Relaxed crystal structures

Zr5S2 (C2/c), relaxed in r2SCAN+rVV10:
{"group": "C2/c", "cell": {"a": 13.884, "b": 6.165, "c": 6.424, "beta": 97.57}, "sites": [["Zr", "4e", 0, 0.0895, 0.25], ["Zr", "8f", 0.0954, 0.4136, 0.9297], ["Zr", "8f", 0.2157, 0.1171, 0.2802], ["S", "8f", 0.1052, 0.2065, 0.5879]]}

Zr3TlS (Cmcm), relaxed in r2SCAN+rVV10:
{"group": "Cmcm", "cell": {"a": 3.626, "b": 12.024, "c": 9.648}, "sites": [["Zr", "4c", 0, 0.0438, 0.25], ["Zr", "8f", 0, 0.3597, 0.0501], ["Tl", "4c", 0, 0.7409, 0.25], ["S", "4a", 0, 0, 0]]}

Zr5Sb3S (P63/mcm), relaxed in r2SCAN+rVV10:
{"group": "P6_3/mcm", "cell": {"a": 8.442, "c": 6.059}, "sites": [["Zr", "4d", "1/3", "2/3", 0], ["Zr", "6g", 0.2511, 0, 0.25], ["Sb", "6g", 0.6024, 0, 0.25], ["S", "2b", 0, 0, 0]]}

Zr3S (Cmcm), relaxed in r2SCAN+rVV10:
{"group": "Cmcm", "cell": {"a": 3.623, "b": 10.129, "c": 8.453}, "sites": [["Zr", "4c", 0, 0.0569, 0.25], ["Zr", "8f", 0, 0.3604, 0.046], ["S", "4c", 0, 0.77, 0.25]]}

Zr3S (P42/n), relaxed in r2SCAN+rVV10:
{"group": "P4_2/n", "origin": 2, "cell": {"a": 10.696, "c": 5.351}, "sites": [["Zr", "8g", 0.1628, 0.6446, 0.7033], ["Zr", "8g", 0.112, 0.2758, 0.5296], ["Zr", "8g", 0.069, 0.536, 0.2305], ["S", "8g", 0.0427, 0.2879, 0.0395]]}
